Relaxed structures from a DFT study of these cases:
- a 2-atom Ru cluster on bare IrO2(110)
- a single Ru adatom on bare IrO2(110)
- a 3-atom Ru cluster on bare IrO2(110)
- a 4-atom Ru cluster on bare IrO2(110)
- a 5-atom Ru cluster on bare IrO2(110)
- a 6-atom Ru cluster on bare IrO2(110)

They can include metastable forms and reference structures, such as a clean host or a free molecule. Learned potentials proposed many of the starting structures, and made any amorphous part.

A slab (Ir36O72Ru, net moment 2.5 μB), relaxed in r2SCAN+rVV10 with the first 36 atoms held:
109
Lattice="11.395 0 0 -4.3741 10.5221 0 0 0 27.2" pbc="T T F"
O 0 0 2
O 8.767 1.754 2
O 6.139 3.507 2
O 3.51 5.261 2
O 0.882 7.015 2
O -1.746 8.768 2
O 2.398 0.748 3.21
Ir 4.383 0.877 3.21
Ir 10.081 0.877 3.21
O 6.369 1.006 3.21
O -0.23 2.501 3.21
Ir 1.755 2.63 3.21
Ir 7.453 2.63 3.21
O 3.741 2.76 3.21
O 8.536 4.255 3.21
Ir -0.873 4.384 3.21
Ir 4.824 4.384 3.21
O 1.112 4.514 3.21
O 5.908 6.008 3.21
Ir 2.196 6.138 3.21
Ir 7.894 6.138 3.21
O -1.516 6.267 3.21
O 3.28 7.762 3.21
Ir -0.432 7.892 3.21
Ir 5.266 7.892 3.21
O 7.251 8.021 3.21
O 0.652 9.516 3.21
Ir -3.06 9.645 3.21
Ir 2.638 9.645 3.21
O 4.623 9.775 3.21
O 0 0 4.419
O 8.767 1.754 4.419
O 6.139 3.507 4.419
O 3.51 5.261 4.419
O 0.882 7.015 4.419
O -1.746 8.768 4.419
O 4.519 1.091 5.124
O 1.897 2.844 5.126
O -0.726 4.593 5.123
O 8.025 6.325 5.122
O 5.408 8.11 5.119
O 2.763 9.842 5.126
Ir 5.744 0.076 6.338
O 2.032 0.206 6.273
Ir 3.116 1.831 6.345
O -0.59 1.956 6.276
Ir 0.494 3.581 6.344
O 8.175 3.708 6.262
Ir -2.135 5.333 6.334
O 5.542 5.465 6.269
Ir 6.619 7.089 6.332
O 2.919 7.215 6.27
Ir 4.004 8.833 6.339
O 0.286 8.973 6.269
Ir 0.05 0.076 6.375
Ir 8.82 1.829 6.363
Ir 6.191 3.584 6.367
Ir 3.561 5.336 6.368
Ir 0.933 7.092 6.367
O 7.71 8.713 6.445
Ir -1.699 8.848 6.364
O 5.085 10.465 6.447
O 6.832 1.7 6.453
O 4.205 3.454 6.456
O 1.576 5.209 6.457
O -1.053 6.962 6.452
O 7.843 6.058 7.542
O 5.25 7.856 7.548
O 4.338 0.816 7.56
O 1.71 2.565 7.571
O -0.915 4.319 7.557
O 2.583 9.573 7.551
O 0.12 0.182 8.34
O 8.886 1.963 8.309
O 6.253 3.692 8.319
O 3.631 5.44 8.322
O 1.007 7.193 8.317
O -1.61 8.957 8.313
Ir 8.022 6.306 9.437
Ir 4.494 1.06 9.462
Ir 10.18 1.099 9.538
O 6.475 1.183 9.506
Ir 1.88 2.815 9.479
O 3.859 2.939 9.522
Ir -0.743 4.566 9.459
O 1.237 4.696 9.514
O -1.395 6.438 9.493
Ir -0.305 8.064 9.548
O 7.406 8.176 9.461
Ir -2.917 9.794 9.548
Ir 2.741 9.827 9.453
O 4.713 9.985 9.486
Ir 7.56 2.816 9.55
O 8.66 4.431 9.614
Ir 4.943 4.569 9.556
O 6.037 6.193 9.639
Ir 2.322 6.322 9.553
O 3.401 7.949 9.624
Ir 5.405 8.081 9.569
O 0.76 9.696 9.614
O 2.511 0.928 9.658
O -0.1 2.694 9.656
O 8.85 1.899 10.72
O 6.238 3.661 10.719
O 3.619 5.428 10.725
O 0.985 7.166 10.716
O -1.647 8.896 10.718
O 0.007 0.029 10.815
Ru 5.737 9.294 11.59

A slab (Ir36O72Ru, net moment 2.6 μB), relaxed in r2SCAN+rVV10 with the first 36 atoms held:
109
Lattice="11.395 0 0 -4.3741 10.5221 0 0 0 27.2" pbc="T T F"
O 0 0 2
O 8.767 1.754 2
O 6.139 3.507 2
O 3.51 5.261 2
O 0.882 7.015 2
O -1.746 8.768 2
O 2.398 0.748 3.21
Ir 4.383 0.877 3.21
Ir 10.081 0.877 3.21
O 6.369 1.006 3.21
O -0.23 2.501 3.21
Ir 1.755 2.63 3.21
Ir 7.453 2.63 3.21
O 3.741 2.76 3.21
O 8.536 4.255 3.21
Ir -0.873 4.384 3.21
Ir 4.824 4.384 3.21
O 1.112 4.514 3.21
O 5.908 6.008 3.21
Ir 2.196 6.138 3.21
Ir 7.894 6.138 3.21
O -1.516 6.267 3.21
O 3.28 7.762 3.21
Ir -0.432 7.892 3.21
Ir 5.266 7.892 3.21
O 7.251 8.021 3.21
O 0.652 9.516 3.21
Ir -3.06 9.645 3.21
Ir 2.638 9.645 3.21
O 4.623 9.775 3.21
O 0 0 4.419
O 8.767 1.754 4.419
O 6.139 3.507 4.419
O 3.51 5.261 4.419
O 0.882 7.015 4.419
O -1.746 8.768 4.419
O 4.531 1.086 5.123
O 1.887 2.818 5.122
O -0.73 4.603 5.119
O 8.021 6.335 5.126
O 5.401 8.105 5.124
O 2.781 9.86 5.125
Ir 5.751 0.075 6.344
O 2.037 0.202 6.262
Ir 3.123 1.827 6.334
O -0.595 1.959 6.265
Ir 0.481 3.582 6.332
O 8.175 3.71 6.266
Ir -2.134 5.327 6.339
O 5.542 5.467 6.266
Ir 6.626 7.091 6.338
O 2.914 7.222 6.272
Ir 3.999 8.847 6.344
O 0.292 8.972 6.274
Ir 0.053 0.078 6.367
Ir 8.819 1.831 6.369
O 4.203 3.456 6.45
Ir 6.19 3.587 6.367
O 1.572 5.207 6.441
Ir 3.558 5.342 6.364
O -1.054 6.959 6.446
Ir 0.933 7.092 6.374
Ir -1.692 8.845 6.363
O 6.833 1.703 6.453
O 7.715 8.716 6.451
O 5.087 10.47 6.453
O 1.706 2.551 7.543
O -0.887 4.348 7.548
O 4.342 0.813 7.558
O 7.839 6.066 7.551
O 5.221 7.831 7.56
O 2.593 9.581 7.571
O 0.114 0.186 8.318
O 8.887 1.932 8.322
O 6.262 3.685 8.317
O 3.647 5.455 8.313
O 1.003 7.199 8.339
O -1.623 8.983 8.307
Ir 1.885 2.801 9.437
Ir 4.515 1.061 9.458
O 6.496 1.191 9.514
O 3.864 2.933 9.494
Ir 4.952 4.56 9.548
O 1.267 4.671 9.464
Ir 2.34 6.288 9.547
Ir 7.999 6.322 9.451
O -1.423 6.478 9.476
Ir -0.33 8.116 9.536
Ir 5.378 8.077 9.462
O 7.36 8.201 9.506
Ir -2.951 9.832 9.548
Ir 2.764 9.832 9.478
O 4.743 9.956 9.52
O 2.523 0.926 9.613
Ir 10.201 1.064 9.556
O -0.099 2.688 9.638
Ir 7.579 2.817 9.551
O 8.657 4.444 9.621
Ir -0.733 4.575 9.564
O 6.017 6.191 9.615
O 3.394 7.944 9.655
O 0.784 9.711 9.655
O 0.102 0.156 10.718
O 8.874 1.921 10.723
O 6.243 3.663 10.715
O 3.611 5.391 10.718
O -1.659 8.917 10.719
O 0.889 7.052 10.813
Ru -0.424 5.805 11.584

A slab (Ir36O72Ru, net moment 1.5 μB), relaxed in r2SCAN+rVV10 with the first 36 atoms held:
109
Lattice="11.395 0 0 -4.3741 10.5221 0 0 0 27.2" pbc="T T F"
O 0 0 2
O 8.767 1.754 2
O 6.139 3.507 2
O 3.51 5.261 2
O 0.882 7.015 2
O -1.746 8.768 2
O 2.398 0.748 3.21
Ir 4.383 0.877 3.21
Ir 10.081 0.877 3.21
O 6.369 1.006 3.21
O -0.23 2.501 3.21
Ir 1.755 2.63 3.21
Ir 7.453 2.63 3.21
O 3.741 2.76 3.21
O 8.536 4.255 3.21
Ir -0.873 4.384 3.21
Ir 4.824 4.384 3.21
O 1.112 4.514 3.21
O 5.908 6.008 3.21
Ir 2.196 6.138 3.21
Ir 7.894 6.138 3.21
O -1.516 6.267 3.21
O 3.28 7.762 3.21
Ir -0.432 7.892 3.21
Ir 5.266 7.892 3.21
O 7.251 8.021 3.21
O 0.652 9.516 3.21
Ir -3.06 9.645 3.21
Ir 2.638 9.645 3.21
O 4.623 9.775 3.21
O 0 0 4.419
O 8.767 1.754 4.419
O 6.139 3.507 4.419
O 3.51 5.261 4.419
O 0.882 7.015 4.419
O -1.746 8.768 4.419
O 4.521 1.095 5.123
O 1.901 2.849 5.125
O -0.723 4.596 5.122
O 8.026 6.328 5.122
O 5.414 8.118 5.118
O 2.766 9.845 5.126
Ir 5.742 0.073 6.338
O 2.03 0.204 6.275
Ir 3.115 1.829 6.344
O -0.592 1.954 6.277
Ir 0.492 3.579 6.343
O 8.173 3.707 6.265
Ir -2.136 5.331 6.333
O 5.541 5.463 6.264
Ir 6.617 7.086 6.332
O 2.917 7.215 6.266
Ir 4.002 8.831 6.338
O 0.284 8.971 6.268
Ir 0.048 0.074 6.375
O 6.83 1.697 6.448
Ir 8.818 1.828 6.363
Ir 6.188 3.582 6.367
O 1.574 5.207 6.45
Ir 3.56 5.335 6.368
O -1.056 6.96 6.447
Ir 0.931 7.091 6.367
O 7.708 8.71 6.439
Ir -1.701 8.846 6.364
O 5.082 10.463 6.443
O 4.202 3.452 6.451
O 7.835 6.044 7.541
O 5.247 7.852 7.548
O 4.33 0.803 7.559
O 1.703 2.553 7.57
O -0.923 4.308 7.556
O 2.574 9.559 7.55
O 0.116 0.177 8.341
O 8.885 1.961 8.309
O 6.246 3.682 8.318
O 3.625 5.433 8.323
O 1 7.183 8.317
O -1.612 8.957 8.312
Ir 8.017 6.299 9.435
Ir 4.49 1.053 9.46
Ir 10.175 1.092 9.537
O 6.472 1.177 9.498
Ir 1.876 2.808 9.477
Ir 7.556 2.809 9.548
O 3.855 2.933 9.514
Ir -0.747 4.56 9.456
O 1.234 4.689 9.506
O -1.398 6.432 9.486
Ir -0.311 8.059 9.546
O 7.401 8.169 9.456
Ir -2.922 9.787 9.547
Ir 2.737 9.82 9.451
O 4.71 9.977 9.479
O 8.656 4.424 9.61
Ir 4.939 4.562 9.555
O 6.033 6.186 9.634
Ir 2.317 6.316 9.551
O 3.397 7.942 9.62
Ir 5.401 8.075 9.569
O 0.755 9.689 9.611
O 2.506 0.92 9.654
O -0.105 2.687 9.652
O 8.847 1.895 10.719
O 6.233 3.652 10.718
O 3.609 5.414 10.724
O 0.979 7.159 10.714
O -1.652 8.889 10.717
O 0.002 0.025 10.816
Ru 5.731 9.29 11.589

A slab (Ir36O72Ru, net moment 2.4 μB), relaxed in RPBE with the first 36 atoms held:
109
Lattice="11.395 0 0 -4.3741 10.5221 0 0 0 27.2" pbc="T T F"
O 0 0 2
O 8.767 1.754 2
O 6.139 3.507 2
O 3.51 5.261 2
O 0.882 7.015 2
O -1.746 8.768 2
O 2.398 0.748 3.21
Ir 4.383 0.877 3.21
Ir 10.081 0.877 3.21
O 6.369 1.006 3.21
O -0.23 2.501 3.21
Ir 1.755 2.63 3.21
Ir 7.453 2.63 3.21
O 3.741 2.76 3.21
O 8.536 4.255 3.21
Ir -0.873 4.384 3.21
Ir 4.824 4.384 3.21
O 1.112 4.514 3.21
O 5.908 6.008 3.21
Ir 2.196 6.138 3.21
Ir 7.894 6.138 3.21
O -1.516 6.267 3.21
O 3.28 7.762 3.21
Ir -0.432 7.892 3.21
Ir 5.266 7.892 3.21
O 7.251 8.021 3.21
O 0.652 9.516 3.21
Ir -3.06 9.645 3.21
Ir 2.638 9.645 3.21
O 4.623 9.775 3.21
O 0 0 4.419
O 8.767 1.754 4.419
O 6.139 3.507 4.419
O 3.51 5.261 4.419
O 0.882 7.015 4.419
O -1.746 8.768 4.419
O 4.52 1.093 5.179
O 1.9 2.848 5.182
O -0.726 4.593 5.179
O 8.032 6.339 5.18
O 5.419 8.122 5.175
O 2.77 9.85 5.179
O 2.023 0.193 6.345
O -0.599 1.942 6.346
O 8.166 3.694 6.336
O 5.533 5.453 6.337
O 2.911 7.203 6.338
O 0.276 8.958 6.335
Ir 0.039 0.059 6.445
Ir 5.732 0.059 6.422
Ir 3.105 1.814 6.433
Ir 8.81 1.811 6.432
Ir 0.483 3.563 6.433
Ir 6.179 3.567 6.437
Ir -2.146 5.315 6.422
Ir 3.55 5.321 6.438
Ir 0.922 7.074 6.437
Ir 6.604 7.073 6.425
Ir -1.71 8.83 6.431
Ir 3.997 8.813 6.424
O 6.82 1.68 6.53
O 4.191 3.436 6.534
O 1.564 5.189 6.535
O -1.067 6.943 6.529
O 7.698 8.694 6.517
O 5.073 10.446 6.518
O 4.321 0.789 7.686
O 1.696 2.542 7.702
O -0.929 4.294 7.686
O 7.823 6.025 7.668
O 5.24 7.854 7.681
O 2.561 9.537 7.667
O 8.865 1.919 8.435
O 6.225 3.648 8.444
O 0.981 7.148 8.444
O -1.631 8.923 8.434
O 0.097 0.145 8.468
O 3.599 5.395 8.451
Ir 4.46 1.01 9.642
Ir -0.779 4.506 9.642
Ir 7.985 6.251 9.611
O 7.374 8.127 9.624
Ir 2.707 9.773 9.61
O 4.675 9.929 9.623
Ir 10.133 1.022 9.716
O 6.442 1.129 9.682
Ir 1.842 2.761 9.667
Ir 7.527 2.759 9.723
O 3.823 2.889 9.713
Ir 4.909 4.518 9.73
O 1.2 4.639 9.713
Ir 2.287 6.268 9.732
O -1.43 6.382 9.683
Ir -0.341 8.009 9.721
Ir -2.946 9.749 9.716
O 8.629 4.378 9.831
Ir 5.372 8.05 9.82
O 0.731 9.648 9.83
O 2.481 0.882 9.884
O -0.138 2.629 9.884
O 6.005 6.149 9.857
O 3.372 7.906 9.856
O 8.808 1.83 10.925
O 6.196 3.594 10.924
O 3.578 5.361 10.935
O 0.94 7.102 10.924
O -1.69 8.835 10.925
O 6.98 10.459 11.033
Ru 6.008 9.007 11.923

A slab (Ir36O72Ru), relaxed in PBEsol with the first 36 atoms held:
109
Lattice="11.395 0 0 -4.3741 10.5221 0 0 0 27.2" pbc="T T F"
O 0 0 2
O 8.767 1.754 2
O 6.139 3.507 2
O 3.51 5.261 2
O 0.882 7.015 2
O -1.746 8.768 2
O 2.398 0.748 3.21
Ir 4.383 0.877 3.21
Ir 10.081 0.877 3.21
O 6.369 1.006 3.21
O -0.23 2.501 3.21
Ir 1.755 2.63 3.21
Ir 7.453 2.63 3.21
O 3.741 2.76 3.21
O 8.536 4.255 3.21
Ir -0.873 4.384 3.21
Ir 4.824 4.384 3.21
O 1.112 4.514 3.21
O 5.908 6.008 3.21
Ir 2.196 6.138 3.21
Ir 7.894 6.138 3.21
O -1.516 6.267 3.21
O 3.28 7.762 3.21
Ir -0.432 7.892 3.21
Ir 5.266 7.892 3.21
O 7.251 8.021 3.21
O 0.652 9.516 3.21
Ir -3.06 9.645 3.21
Ir 2.638 9.645 3.21
O 4.623 9.775 3.21
O 0 0 4.419
O 8.767 1.754 4.419
O 6.139 3.507 4.419
O 3.51 5.261 4.419
O 0.882 7.015 4.419
O -1.746 8.768 4.419
O 4.526 1.105 5.141
O 1.906 2.859 5.138
O -0.719 4.61 5.135
O 8.043 6.346 5.13
O 5.418 8.123 5.123
O 2.782 9.872 5.138
Ir 5.744 0.074 6.347
O 2.026 0.204 6.273
O -0.596 1.954 6.271
Ir 0.489 3.58 6.348
O 8.169 3.707 6.265
Ir -2.137 5.331 6.339
O 5.536 5.458 6.26
Ir 6.621 7.081 6.321
O 2.909 7.211 6.26
Ir 3.995 8.831 6.331
O 0.281 8.973 6.27
Ir 0.045 0.074 6.372
Ir 3.113 1.827 6.352
Ir 8.815 1.828 6.361
Ir 6.184 3.581 6.372
Ir 3.553 5.334 6.37
Ir 0.924 7.092 6.37
O 7.706 8.711 6.447
Ir -1.704 8.847 6.369
O 5.08 10.463 6.444
O 6.829 1.698 6.459
O 4.199 3.452 6.464
O 1.568 5.208 6.462
O -1.06 6.962 6.457
O 7.832 6.051 7.539
O 5.244 7.826 7.524
O 2.587 9.561 7.544
O 4.329 0.8 7.571
O 1.692 2.548 7.566
O -0.931 4.301 7.558
O 0.106 0.183 8.339
O 8.887 1.982 8.319
O 6.23 3.684 8.331
O 3.605 5.433 8.327
O 0.97 7.189 8.325
O -1.639 8.959 8.325
O 4.658 9.988 9.368
Ir 4.473 1.07 9.489
Ir 10.195 1.155 9.525
Ir 1.867 2.828 9.482
Ir -0.773 4.595 9.472
O 1.208 4.7 9.547
Ir 7.988 6.328 9.451
O -1.43 6.449 9.536
Ir 5.365 8.07 9.499
O 7.357 8.186 9.513
Ir 2.693 9.84 9.5
O 6.453 1.192 9.588
O -0.116 2.723 9.633
Ir 7.542 2.837 9.563
O 3.838 2.942 9.562
O 8.637 4.462 9.625
Ir 4.917 4.577 9.563
Ir 2.293 6.327 9.551
O 3.372 7.944 9.587
Ir -0.335 8.077 9.559
Ir -2.951 9.804 9.563
O 2.493 0.941 9.665
O 6.005 6.222 9.667
O 0.736 9.714 9.705
O 8.854 1.962 10.736
O 6.218 3.684 10.723
O 3.583 5.433 10.72
O 0.968 7.18 10.715
O -1.676 8.905 10.723
O 0.062 0.127 10.845
Ru 5.29 9.859 11.175

A slab (Ir36O72Ru2, net moment 2.7 μB), relaxed in r2SCAN+rVV10 with the first 36 atoms held:
110
Lattice="11.395 0 0 -4.3741 10.5221 0 0 0 27.2" pbc="T T F"
O 0 0 2
O 8.767 1.754 2
O 6.139 3.507 2
O 3.51 5.261 2
O 0.882 7.015 2
O -1.746 8.768 2
O 2.398 0.748 3.21
Ir 4.383 0.877 3.21
Ir 10.081 0.877 3.21
O 6.369 1.006 3.21
O -0.23 2.501 3.21
Ir 1.755 2.63 3.21
Ir 7.453 2.63 3.21
O 3.741 2.76 3.21
O 8.536 4.255 3.21
Ir -0.873 4.384 3.21
Ir 4.824 4.384 3.21
O 1.112 4.514 3.21
O 5.908 6.008 3.21
Ir 2.196 6.138 3.21
Ir 7.894 6.138 3.21
O -1.516 6.267 3.21
O 3.28 7.762 3.21
Ir -0.432 7.892 3.21
Ir 5.266 7.892 3.21
O 7.251 8.021 3.21
O 0.652 9.516 3.21
Ir -3.06 9.645 3.21
Ir 2.638 9.645 3.21
O 4.623 9.775 3.21
O 0 0 4.419
O 8.767 1.754 4.419
O 6.139 3.507 4.419
O 3.51 5.261 4.419
O 0.882 7.015 4.419
O -1.746 8.768 4.419
O 4.488 1.041 5.119
O 1.849 2.802 5.123
O -0.754 4.578 5.128
O 8.022 6.32 5.129
O 5.384 8.042 5.125
O 2.749 9.801 5.122
Ir 5.733 0.053 6.333
O 2.021 0.191 6.277
Ir 3.106 1.807 6.327
O -0.607 1.95 6.285
Ir 0.477 3.575 6.344
O 8.167 3.701 6.293
O 5.544 5.449 6.289
Ir 6.627 7.074 6.347
O 2.912 7.202 6.283
Ir 3.987 8.825 6.333
O 0.279 8.957 6.281
Ir 0.038 0.068 6.366
O 6.821 1.683 6.391
Ir 8.807 1.819 6.367
O 4.195 3.435 6.43
Ir 6.183 3.569 6.366
O 1.571 5.196 6.446
Ir -2.145 5.326 6.354
Ir 3.56 5.323 6.369
O -1.059 6.952 6.447
Ir 0.928 7.079 6.371
O 7.705 8.705 6.442
Ir -1.704 8.834 6.369
O 5.072 10.454 6.431
O 4.329 0.834 7.528
O 1.709 2.562 7.55
O 2.618 9.581 7.539
O -0.91 4.331 7.58
O 7.858 6.084 7.581
O 5.227 7.834 7.558
O 0.124 0.173 8.321
O 8.909 1.931 8.323
O 6.248 3.703 8.325
O 3.63 5.454 8.327
O 0.982 7.166 8.328
O -1.649 8.918 8.325
O 6.453 1.15 9.07
Ir 4.508 1.034 9.535
Ir 1.84 2.772 9.454
Ir 7.547 2.776 9.501
O 3.812 2.915 9.479
Ir -0.784 4.535 9.492
O 1.203 4.655 9.495
Ir 7.989 6.283 9.492
O -1.421 6.417 9.516
Ir 5.353 8.03 9.464
O 7.341 8.163 9.496
Ir 2.726 9.828 9.547
O 4.732 9.909 9.493
Ir 10.207 0.99 9.559
Ir 4.876 4.538 9.565
Ir 2.283 6.291 9.569
Ir -0.336 8.04 9.557
O 0.747 9.669 9.605
Ir -2.956 9.786 9.563
O 2.499 0.898 9.687
O -0.135 2.648 9.671
O 6.001 6.152 9.686
O 3.373 7.925 9.714
O 8.634 4.413 9.758
O 0.066 0.078 10.735
O 3.547 5.34 10.74
O 0.941 7.123 10.73
O -1.672 8.873 10.728
O 8.796 1.803 10.837
O 6.138 3.442 10.831
Ru 7.405 0.665 11.551
Ru 5.411 1.833 11.63

A slab (Ir36O72Ru2, net moment 2 μB), relaxed in r2SCAN+rVV10 with the first 36 atoms held:
110
Lattice="11.395 0 0 -4.3741 10.5221 0 0 0 27.2" pbc="T T F"
O 0 0 2
O 8.767 1.754 2
O 6.139 3.507 2
O 3.51 5.261 2
O 0.882 7.015 2
O -1.746 8.768 2
O 2.398 0.748 3.21
Ir 4.383 0.877 3.21
Ir 10.081 0.877 3.21
O 6.369 1.006 3.21
O -0.23 2.501 3.21
Ir 1.755 2.63 3.21
Ir 7.453 2.63 3.21
O 3.741 2.76 3.21
O 8.536 4.255 3.21
Ir -0.873 4.384 3.21
Ir 4.824 4.384 3.21
O 1.112 4.514 3.21
O 5.908 6.008 3.21
Ir 2.196 6.138 3.21
Ir 7.894 6.138 3.21
O -1.516 6.267 3.21
O 3.28 7.762 3.21
Ir -0.432 7.892 3.21
Ir 5.266 7.892 3.21
O 7.251 8.021 3.21
O 0.652 9.516 3.21
Ir -3.06 9.645 3.21
Ir 2.638 9.645 3.21
O 4.623 9.775 3.21
O 0 0 4.419
O 8.767 1.754 4.419
O 6.139 3.507 4.419
O 3.51 5.261 4.419
O 0.882 7.015 4.419
O -1.746 8.768 4.419
O 4.272 0.683 5.123
O 1.632 2.438 5.12
O -1.004 4.196 5.119
O 7.758 5.96 5.123
O 5.113 7.674 5.126
O 2.496 9.421 5.126
O 6.739 1.547 6.27
Ir 3.025 1.689 6.329
O 4.109 3.305 6.267
Ir 0.399 3.444 6.331
O 1.477 5.06 6.271
Ir 9.165 5.195 6.329
O -1.154 6.816 6.267
Ir 6.524 6.945 6.343
O 7.609 8.57 6.27
O 4.985 10.318 6.276
Ir 1.28 10.444 6.343
O 1.938 0.061 6.435
Ir 8.719 1.679 6.361
O -0.689 1.814 6.398
Ir 6.093 3.428 6.366
O 8.08 3.567 6.435
Ir 3.462 5.184 6.369
Ir 0.83 6.94 6.369
Ir -1.802 8.696 6.366
Ir 3.901 8.693 6.35
Ir 6.97 10.449 6.361
O 5.448 5.314 6.453
O 2.816 7.067 6.457
O 0.187 8.825 6.453
O 1.802 2.662 7.533
O -0.862 4.439 7.533
O 4.436 0.953 7.553
O 7.944 6.215 7.553
O 5.311 7.961 7.576
O 2.684 9.713 7.576
O 8.611 1.56 8.312
O 5.998 3.307 8.321
O 3.396 5.084 8.323
O 0.763 6.841 8.323
O -1.877 8.561 8.321
O 6.902 10.304 8.312
O -0.341 2.336 9.075
O 2.309 0.575 9.481
Ir 4.281 0.719 9.455
Ir 9.969 0.709 9.479
Ir 1.609 2.455 9.538
O 8.411 4.106 9.481
Ir -0.979 4.182 9.539
O 5.801 5.848 9.488
Ir 7.787 5.982 9.455
O 3.167 7.593 9.501
Ir 5.151 7.726 9.483
O 0.545 9.355 9.488
Ir 2.528 9.475 9.483
Ir 7.32 2.501 9.554
Ir 4.706 4.222 9.562
O 0.998 4.342 9.601
Ir 2.084 5.97 9.55
Ir -0.536 7.72 9.562
Ir -3.129 9.473 9.555
O 6.261 0.842 9.673
O 3.618 2.592 9.693
O -1.624 6.089 9.693
O 7.141 7.858 9.673
O 4.506 9.599 9.726
O 6.066 3.413 10.732
O 3.42 5.139 10.724
O 0.805 6.885 10.724
O -1.805 8.665 10.732
O 11.358 0.017 10.825
O 8.796 1.726 10.825
Ru 0.61 1.671 11.608
Ru 10.077 2.956 11.607

A slab (Ir36O72Ru2, net moment 2 μB), relaxed in r2SCAN+rVV10 with the first 36 atoms held:
110
Lattice="11.395 0 0 -4.3741 10.5221 0 0 0 27.2" pbc="T T F"
O 0 0 2
O 8.767 1.754 2
O 6.139 3.507 2
O 3.51 5.261 2
O 0.882 7.015 2
O -1.746 8.768 2
O 2.398 0.748 3.21
Ir 4.383 0.877 3.21
Ir 10.081 0.877 3.21
O 6.369 1.006 3.21
O -0.23 2.501 3.21
Ir 1.755 2.63 3.21
Ir 7.453 2.63 3.21
O 3.741 2.76 3.21
O 8.536 4.255 3.21
Ir -0.873 4.384 3.21
Ir 4.824 4.384 3.21
O 1.112 4.514 3.21
O 5.908 6.008 3.21
Ir 2.196 6.138 3.21
Ir 7.894 6.138 3.21
O -1.516 6.267 3.21
O 3.28 7.762 3.21
Ir -0.432 7.892 3.21
Ir 5.266 7.892 3.21
O 7.251 8.021 3.21
O 0.652 9.516 3.21
Ir -3.06 9.645 3.21
Ir 2.638 9.645 3.21
O 4.623 9.775 3.21
O 0 0 4.419
O 8.767 1.754 4.419
O 6.139 3.507 4.419
O 3.51 5.261 4.419
O 0.882 7.015 4.419
O -1.746 8.768 4.419
O 4.517 1.084 5.119
O 1.871 2.831 5.123
O -0.729 4.614 5.127
O 8.049 6.359 5.127
O 5.405 8.075 5.124
O 2.776 9.844 5.12
Ir 5.743 0.068 6.331
O 2.033 0.206 6.262
Ir 3.116 1.823 6.327
O -0.598 1.964 6.268
Ir 0.486 3.589 6.343
O 8.176 3.716 6.276
O 5.553 5.463 6.271
Ir 6.637 7.088 6.344
O 2.921 7.218 6.266
Ir 3.998 8.839 6.33
O 0.291 8.974 6.267
Ir 0.048 0.083 6.365
O 6.831 1.698 6.401
Ir 8.817 1.833 6.362
O 4.202 3.45 6.439
Ir 6.192 3.583 6.362
Ir -2.135 5.341 6.351
Ir 3.569 5.338 6.367
Ir 0.937 7.093 6.369
Ir -1.694 8.849 6.368
O 5.083 10.467 6.439
O 1.58 5.209 6.457
O -1.049 6.967 6.459
O 7.714 8.719 6.455
O 4.338 0.849 7.53
O 2.628 9.593 7.536
O 1.701 2.553 7.55
O -0.917 4.322 7.576
O 7.852 6.074 7.577
O 5.218 7.817 7.554
O 0.145 0.203 8.319
O 8.927 1.955 8.314
O 6.263 3.731 8.315
O 3.647 5.478 8.322
O 1.007 7.198 8.324
O -1.627 8.952 8.322
O 6.481 1.181 9.072
Ir 4.532 1.063 9.535
Ir 1.862 2.8 9.451
Ir 7.568 2.808 9.485
O 3.833 2.944 9.478
Ir -0.761 4.564 9.484
O 1.224 4.684 9.489
Ir 8.013 6.313 9.485
O -1.398 6.447 9.507
Ir 5.376 8.058 9.456
O 7.363 8.191 9.489
Ir 2.748 9.857 9.542
O 4.753 9.935 9.484
Ir 10.223 1.018 9.553
Ir 4.898 4.567 9.557
Ir 2.305 6.321 9.564
Ir -0.314 8.07 9.551
O 0.771 9.698 9.6
Ir -2.935 9.817 9.56
O 2.525 0.926 9.685
O -0.116 2.676 9.667
O 8.657 4.441 9.732
O 6.023 6.181 9.674
O 3.393 7.952 9.7
O 0.083 0.109 10.73
O 3.575 5.374 10.733
O 0.965 7.157 10.725
O -1.648 8.904 10.724
O 8.78 1.813 10.828
O 6.175 3.486 10.826
Ru 7.445 0.629 11.582
Ru 5.479 1.855 11.617
